Relaxed structures from a DFT study of Ti substituting for Si at the asymmetric 82° grain boundary (-1 3 -2)/(-1 0 1) in C54 TiSi2

They can include metastable forms and reference structures, such as a clean host or a free molecule. Learned potentials proposed many of the starting structures, and made any amorphous part.

A form of the boundary (Si112Ti68), relaxed in r2SCAN:
180
Lattice="8.2465 0 -0.0055 0.0123 9.7648 -0.0059 2.1108 1.0149 31.6305" pbc="T T T"
Si 5.522 6.335 0.455
Si 2.748 6.388 0.514
Ti 8.26 6.374 0.477
Si 0.693 8.815 0.471
Si 3.469 8.808 0.456
Ti 6.188 8.808 0.487
Si 3.455 2.098 1.546
Si 0.686 2.142 1.635
Ti 6.179 2.128 1.612
Si 1.4 4.548 1.583
Si 6.875 4.578 1.645
Ti 4.121 4.548 1.661
Si 7.615 0.205 2.446
Si 1.422 7.524 2.489
Ti 4.144 7.496 2.538
Ti 2.078 0.217 2.59
Si 4.778 0.198 2.58
Si 6.857 7.55 2.557
Ti 8.243 5.791 3.648
Ti 2.138 3.271 3.673
Si 7.662 3.352 3.74
Si 5.526 5.697 3.685
Si 4.84 3.293 3.804
Si 2.603 5.866 3.949
Ti 6.276 1.3 4.455
Si 5.584 8.604 4.549
Ti 8.3 8.703 4.509
Si 3.433 1.162 4.632
Si 2.749 8.517 4.628
Si 0.701 1.423 4.672
Si 3.366 4.449 5.742
Ti 6.123 4.535 5.886
Ti 0.699 4.548 6.019
Si 7.255 6.85 6.018
Ti 4.417 6.866 5.957
Ti 4.791 2.341 6.434
Ti 1.649 7.092 6.504
Si 7.493 2.426 6.576
Si 1.282 9.628 6.621
Si 6.774 9.788 6.558
Ti 4.078 9.52 6.741
Ti 2.065 2.299 6.822
Ti 2.711 4.995 8.209
Si 5.378 5.768 8.361
Si 3.612 7.549 8.4
Si 8.799 3.467 8.528
Ti 8.022 5.885 8.465
Ti 6.23 8.21 8.515
Si 2.565 0.589 8.626
Si 5.536 0.91 8.622
Ti 8.17 0.968 8.636
Si 0.611 8.277 8.611
Si 3.762 2.764 8.715
Ti 6.223 3.401 8.667
Ti 2.052 2.216 10.53
Ti 2.097 7.077 10.522
Ti 4.091 9.424 10.463
Ti 4.17 4.571 10.608
Si 1.376 4.695 10.563
Si 4.885 7.023 10.602
Si 7.536 7.093 10.64
Si 1.336 9.501 10.633
Si 6.921 9.509 10.646
Si 7.504 2.21 10.689
Si 6.95 4.665 10.667
Si 4.894 2.113 10.761
Si 3.405 0.981 12.65
Ti 6.213 1.018 12.731
Si 8.99 1.044 12.715
Si 2.81 3.446 12.67
Ti 8.278 3.495 12.698
Si 3.411 5.884 12.669
Ti 6.209 5.922 12.714
Si 9 5.932 12.685
Si 2.793 8.316 12.664
Si 5.468 8.351 12.691
Ti 8.257 8.362 12.706
Si 5.487 3.484 12.752
Si 1.358 2.298 14.783
Ti 4.133 2.288 14.755
Si 6.93 2.309 14.802
Ti 2.078 4.739 14.756
Si 4.853 4.735 14.795
Si 7.541 4.753 14.788
Si 1.356 7.182 14.774
Ti 4.137 7.176 14.75
Si 6.923 7.199 14.787
Ti 2.087 9.62 14.755
Si 4.87 9.618 14.78
Si 7.552 9.632 14.796
Si 2.796 1.129 16.836
Si 3.425 3.561 16.845
Si 2.807 6.008 16.845
Si 5.495 6.025 16.838
Si 3.419 8.451 16.83
Si 8.991 8.462 16.85
Si 5.479 1.143 16.853
Ti 8.261 1.14 16.878
Ti 6.211 3.584 16.882
Si 8.993 3.579 16.859
Ti 8.271 6.022 16.877
Ti 6.216 8.473 16.878
Ti 2.092 2.399 18.927
Si 4.881 2.409 18.941
Si 1.348 4.828 18.948
Ti 4.139 4.839 18.918
Ti 2.071 7.266 18.934
Si 4.861 7.277 18.88
Si 1.358 9.717 18.917
Ti 4.135 9.742 18.901
Si 7.556 2.445 18.968
Si 6.937 4.876 18.964
Si 7.538 7.315 18.962
Si 6.944 9.78 18.982
Si 2.844 8.55 20.943
Si 5.454 8.648 20.872
Si 3.428 1.251 20.987
Si 9.013 1.259 20.999
Si 2.812 3.668 20.993
Si 5.464 3.738 21.031
Si 3.398 6.096 20.966
Ti 6.178 6.19 21.025
Ti 8.251 3.683 21.11
Si 8.972 6.066 21.069
Ti 8.297 8.545 21.103
Ti 6.258 1.337 21.169
Si 6.586 7.996 22.917
Si 9.737 2.483 23.021
Ti 4.126 7.36 22.965
Ti 2.179 9.792 22.996
Si 4.812 9.851 23.011
Si 7.784 10.172 23.006
Ti 4.119 2.551 23.118
Si 9.796 7.294 23.099
Si 6.736 3.212 23.233
Ti 2.327 4.875 23.167
Si 4.971 4.993 23.271
Ti 7.638 5.766 23.424
Ti 8.283 8.462 24.81
Ti 6.27 1.241 24.891
Si 9.067 1.133 25.011
Si 3.574 0.973 25.074
Ti 8.7 3.669 25.128
Si 2.855 8.335 25.056
Ti 5.557 8.42 25.198
Si 3.094 3.911 25.614
Ti 9.65 6.212 25.613
Ti 5.932 3.895 25.675
Ti 4.225 6.226 25.746
Si 6.982 6.312 25.891
Si 7.599 2.243 27.004
Si 9.648 9.338 26.96
Si 6.915 9.599 27
Ti 2.048 2.057 27.124
Si 4.765 2.157 27.083
Ti 4.072 9.46 27.177
Si 7.746 4.895 27.684
Si 5.509 7.468 27.828
Si 4.823 5.064 27.947
Si 2.686 7.409 27.893
Ti 2.106 4.97 27.984
Ti 8.21 7.49 27.959
Ti 8.27 10.544 29.042
Si 3.492 3.211 29.075
Si 8.926 3.236 29.144
Ti 6.204 3.265 29.094
Si 5.571 10.563 29.053
Si 2.734 10.555 29.186
Si 3.473 6.182 29.987
Ti 6.228 6.213 29.972
Si 8.949 6.212 30.05
Ti 4.169 8.633 30.02
Si 9.663 8.618 29.997
Si 6.894 8.662 30.086
Ti 4.16 1.953 31.146
Si 7.6 4.373 31.119
Si 9.655 1.946 31.162
Si 6.879 1.953 31.177
Ti 2.088 4.386 31.155
Si 4.827 4.426 31.178

A form of the boundary (Si112Ti68), relaxed in r2SCAN:
180
Lattice="8.2465 0 0.0079 0.0123 9.7648 0.0046 2.0696 0.97 31.873" pbc="T T T"
Si 5.539 6.345 0.471
Si 2.751 6.381 0.502
Ti 8.267 6.366 0.489
Si 0.685 8.816 0.504
Si 3.472 8.803 0.451
Ti 6.198 8.809 0.488
Si 0.665 2.147 1.614
Si 3.451 2.095 1.555
Ti 6.165 2.133 1.606
Si 1.406 4.531 1.568
Ti 4.133 4.554 1.607
Si 6.874 4.576 1.652
Si 7.561 0.253 2.493
Si 1.466 7.487 2.48
Ti 4.177 7.508 2.543
Ti 2.052 0.231 2.568
Si 4.806 0.208 2.62
Si 6.894 7.525 2.588
Ti 2.08 3.284 3.687
Si 4.802 3.313 3.738
Si 7.599 3.25 3.689
Ti 8.312 5.69 3.705
Si 2.765 5.739 3.752
Si 5.609 5.802 3.855
Ti 8.355 8.697 4.425
Si 2.93 8.675 4.518
Ti 6.174 1.37 4.629
Si 5.672 8.573 4.607
Si 3.415 1.35 4.709
Si 0.729 1.36 4.762
Si 1.49 6.797 5.642
Si 3.471 4.383 5.756
Ti 6.155 4.356 5.876
Ti 4.094 6.91 5.919
Si 0.463 4.611 6.209
Ti 7.159 6.985 6.206
Si 7.108 9.672 6.547
Ti 1.558 9.267 6.595
Si 7.611 2.357 6.683
Ti 4.41 9.66 6.682
Si 4.794 2.415 6.791
Ti 2.071 2.458 6.792
Ti 2.266 5.619 7.989
Si 5.194 5.805 7.988
Si 3.605 7.84 8.488
Ti 6.253 8.257 8.525
Si 2.703 0.668 8.586
Si 3.511 3.352 8.619
Ti 8.291 0.901 8.719
Si 5.648 0.963 8.689
Ti 6.197 3.403 8.75
Si 8.812 3.442 8.69
Ti 7.71 5.759 8.67
Si 0.692 8.024 8.701
Ti 2.081 2.185 10.613
Si 1.351 4.663 10.645
Ti 5.065 6.91 10.563
Ti 4.156 9.501 10.581
Si 4.873 2.162 10.734
Ti 4.08 4.544 10.668
Ti 2.082 7.058 10.665
Si 1.361 9.474 10.708
Si 6.881 9.464 10.744
Si 7.504 2.174 10.771
Si 6.845 4.624 10.849
Si 7.638 7.09 10.806
Si 3.493 5.932 12.709
Si 2.836 8.32 12.746
Si 3.438 0.985 12.757
Ti 6.225 1.03 12.829
Si 9.013 1.034 12.797
Si 5.439 3.448 12.846
Si 2.797 3.451 12.761
Ti 8.25 3.482 12.811
Si 9.016 5.913 12.808
Si 5.486 8.357 12.765
Ti 8.282 8.365 12.848
Ti 6.233 5.901 12.904
Si 1.357 2.289 14.899
Ti 4.126 2.272 14.872
Si 6.92 2.313 14.915
Ti 2.089 4.731 14.863
Si 4.85 4.721 14.901
Si 7.544 4.754 14.915
Si 1.372 7.171 14.893
Ti 4.14 7.165 14.872
Si 6.935 7.224 14.922
Ti 2.105 9.607 14.858
Si 4.887 9.606 14.877
Si 7.56 9.653 14.919
Si 3.424 3.525 16.949
Si 2.799 1.096 16.952
Si 5.472 1.143 16.994
Ti 8.254 1.143 17.013
Ti 6.219 3.585 16.999
Si 8.987 3.578 16.977
Si 2.815 5.996 16.956
Si 5.509 6.029 16.97
Ti 8.27 6.019 17.007
Si 3.439 8.436 16.955
Ti 6.233 8.478 16.999
Si 9.002 8.46 16.971
Ti 2.077 2.385 19.023
Ti 4.127 4.849 18.966
Si 4.92 7.302 19.025
Ti 4.134 9.72 19.041
Si 4.873 2.393 19.106
Si 7.523 2.43 19.125
Si 1.343 4.837 19.062
Ti 2.109 7.268 19.059
Si 7.562 7.299 19.11
Si 1.346 9.716 19.074
Si 6.921 9.765 19.114
Si 6.866 4.818 19.161
Si 3.514 6.125 21.022
Si 3.479 1.286 21.126
Si 2.721 3.659 21.064
Si 2.855 8.576 21.099
Si 5.487 8.588 21.137
Si 8.999 1.276 21.162
Ti 8.277 3.692 21.206
Si 9.008 6.087 21.226
Ti 6.279 6.206 21.202
Ti 6.203 1.249 21.29
Ti 5.294 3.839 21.308
Ti 8.278 8.565 21.258
Ti 4.162 7.347 23.121
Si 9.667 2.725 23.17
Ti 2.65 4.991 23.201
Si 1.547 7.308 23.181
Ti 2.068 9.849 23.152
Si 4.711 9.787 23.182
Ti 4.106 2.493 23.345
Si 6.848 7.397 23.251
Si 7.656 10.082 23.285
Si 6.754 2.909 23.382
Si 5.165 4.945 23.883
Ti 8.093 5.13 23.881
Si 5.565 8.335 25.08
Ti 8.288 8.291 25.079
Ti 5.95 1.089 25.188
Si 2.748 8.393 25.188
Si 3.251 1.078 25.324
Ti 8.801 1.483 25.275
Ti 3.2 3.765 25.665
Si 9.896 6.139 25.662
Ti 6.265 3.84 25.952
Ti 4.204 6.393 25.995
Si 6.888 6.367 26.114
Si 8.869 3.952 26.229
Si 9.63 9.39 27.109
Ti 4.185 9.38 27.241
Si 6.944 9.4 27.162
Si 4.687 2.177 27.264
Ti 2.004 2.053 27.446
Si 7.429 2.074 27.353
Si 4.75 4.948 28.016
Si 7.594 5.011 28.118
Si 5.557 7.436 28.132
Ti 2.047 5.06 28.166
Si 2.76 7.5 28.181
Ti 8.279 7.466 28.183
Si 3.465 3.225 29.282
Ti 6.182 3.242 29.328
Si 5.553 10.542 29.251
Ti 8.307 10.519 29.302
Si 8.893 3.263 29.391
Si 2.798 10.497 29.378
Si 3.485 6.174 30.219
Ti 6.226 6.196 30.263
Si 8.953 6.219 30.303
Ti 4.194 8.616 30.265
Si 9.695 8.603 30.257
Si 6.909 8.655 30.316
Ti 4.161 1.941 31.383
Si 6.887 1.947 31.42
Si 9.674 1.933 31.367
Ti 2.092 4.384 31.382
Si 4.82 4.404 31.4
Si 7.608 4.369 31.369

A form of the boundary (Si112Ti68), relaxed in r2SCAN:
180
Lattice="8.2465 0 0.007 0.0123 9.7648 0.0004 2.2938 1.1123 31.7604" pbc="T T T"
Si 2.757 6.395 0.522
Si 5.536 6.357 0.467
Ti 8.27 6.376 0.491
Si 0.687 8.83 0.523
Si 3.474 8.81 0.463
Ti 6.204 8.815 0.497
Si 1.405 4.529 1.549
Si 0.661 2.123 1.617
Si 3.443 2.105 1.56
Ti 6.179 2.113 1.583
Ti 4.142 4.545 1.591
Si 6.866 4.57 1.615
Si 7.581 0.205 2.54
Si 1.427 7.498 2.521
Ti 2.059 0.205 2.559
Si 4.795 0.221 2.575
Ti 4.17 7.528 2.559
Si 6.902 7.528 2.588
Si 7.545 3.269 3.636
Ti 2.038 3.296 3.671
Si 4.779 3.303 3.728
Si 2.762 5.732 3.69
Si 5.556 5.678 3.682
Ti 8.278 5.699 3.706
Si 5.617 8.648 4.523
Si 3.43 1.391 4.559
Si 2.795 8.645 4.615
Ti 8.358 8.681 4.605
Si 0.637 1.414 4.676
Ti 6.174 1.38 4.67
Si 1.461 6.816 5.735
Si 3.412 4.466 5.763
Ti 4.211 6.863 5.789
Si 0.641 4.494 5.911
Ti 6.135 4.498 5.922
Si 6.898 7.047 5.941
Si 1.563 9.843 6.516
Ti 4.275 9.753 6.471
Si 6.941 9.684 6.627
Si 7.567 2.428 6.693
Ti 2.015 2.536 6.68
Si 4.607 2.474 6.81
Si 3.197 7.937 7.925
Ti 8.706 8.087 7.901
Ti 2.009 5.68 7.98
Si 7.373 5.836 8.028
Si 4.746 5.857 8.299
Ti 5.857 8.255 8.499
Ti 8.201 0.92 8.641
Ti 2.879 0.714 8.652
Si 5.55 0.974 8.66
Si 3.193 3.433 8.74
Ti 5.971 3.483 8.676
Ti 8.597 3.679 8.82
Ti 8.103 6.931 10.345
Ti 2.711 7.206 10.458
Si 1.354 9.385 10.519
Si 1.708 4.851 10.629
Si 4.744 2.197 10.673
Si 7.494 2.153 10.692
Si 6.858 4.637 10.673
Ti 4.267 4.691 10.685
Si 5.378 7.094 10.707
Si 7.002 9.382 10.672
Ti 2.032 2.229 10.752
Ti 4.25 9.505 10.773
Ti 6.266 1.069 12.737
Si 9.069 1.069 12.736
Si 2.944 3.533 12.748
Ti 8.412 3.566 12.653
Si 9.127 6.035 12.722
Si 3.454 1.077 12.789
Si 5.584 3.517 12.771
Si 3.61 5.963 12.779
Ti 6.383 5.95 12.761
Si 2.927 8.383 12.784
Si 5.609 8.379 12.808
Ti 8.37 8.432 12.767
Si 1.465 2.369 14.819
Ti 4.246 2.363 14.841
Si 7.033 2.356 14.802
Ti 2.201 4.821 14.813
Si 4.999 4.805 14.833
Si 7.681 4.795 14.81
Si 1.472 7.246 14.849
Si 7.045 7.242 14.848
Ti 2.183 9.675 14.848
Si 7.656 9.686 14.844
Ti 4.255 7.245 14.868
Si 4.959 9.682 14.859
Si 2.923 1.192 16.915
Si 5.621 1.197 16.9
Ti 8.396 1.204 16.91
Si 3.534 3.637 16.91
Ti 6.325 3.633 16.891
Si 9.108 3.632 16.91
Si 2.898 6.083 16.948
Si 5.581 6.073 16.926
Ti 8.379 6.057 16.945
Ti 6.333 8.515 16.918
Si 9.114 8.509 16.939
Si 3.546 8.522 16.957
Si 4.97 2.499 18.95
Ti 2.209 2.446 18.991
Si 7.652 2.495 18.975
Si 1.452 4.844 19.036
Ti 4.196 4.928 18.997
Si 6.97 4.915 18.98
Si 7.636 7.346 19.01
Si 4.995 7.361 18.987
Si 1.511 9.809 19.023
Ti 4.314 9.809 19.022
Si 7.125 9.802 18.97
Ti 2.167 7.312 19.106
Ti 6.329 1.374 20.986
Ti 8.547 8.649 21.006
Si 3.577 1.496 21.086
Si 5.202 3.784 21.052
Si 8.872 6.027 21.13
Si 3.722 6.241 21.085
Ti 6.313 6.187 21.074
Si 3.085 8.726 21.067
Si 5.836 8.682 21.086
Si 9.225 1.494 21.239
Ti 7.869 3.672 21.301
Ti 2.476 3.947 21.413
Ti 1.983 7.2 22.939
Si 7.387 7.445 23.018
Ti 4.609 7.395 23.082
Si 5.03 9.904 23.098
Ti 2.379 9.958 23.118
Ti 7.7 10.164 23.107
Ti 4.723 2.623 23.26
Si 5.834 5.021 23.459
Si 3.207 5.042 23.731
Si 7.383 2.941 23.833
Ti 8.571 5.198 23.779
Ti 1.873 2.791 23.857
Si 5.972 8.404 24.948
Si 3.639 1.195 25.132
Ti 8.565 8.342 25.079
Si 3.012 8.45 25.065
Si 9.016 1.035 25.242
Ti 6.304 1.125 25.288
Si 3.681 3.831 25.817
Ti 4.444 6.38 25.836
Si 9.939 6.384 25.847
Ti 6.369 4.016 25.969
Si 9.119 4.063 26.023
Si 7.168 6.412 25.995
Si 7.785 2.233 27.143
Ti 4.406 9.498 27.088
Si 9.943 9.465 27.083
Ti 2.222 2.197 27.153
Si 4.962 2.231 27.235
Si 7.149 9.487 27.2
Si 5.8 7.575 28.031
Si 7.818 5.146 28.068
Ti 2.301 5.179 28.052
Si 5.024 5.2 28.076
Si 3.035 7.61 28.122
Ti 8.542 7.582 28.088
Ti 6.409 3.35 29.199
Si 3.678 3.351 29.17
Si 9.153 3.38 29.237
Si 2.999 10.673 29.219
Si 5.784 10.657 29.183
Ti 8.521 10.673 29.199
Si 3.713 6.309 30.143
Si 9.918 8.755 30.141
Ti 6.438 6.333 30.167
Si 9.174 6.349 30.209
Ti 4.401 8.765 30.175
Si 7.137 8.774 30.199
Si 9.893 2.048 31.235
Si 7.823 4.484 31.237
Ti 4.375 2.063 31.262
Si 7.106 2.069 31.296
Ti 2.309 4.503 31.267
Si 5.043 4.521 31.291
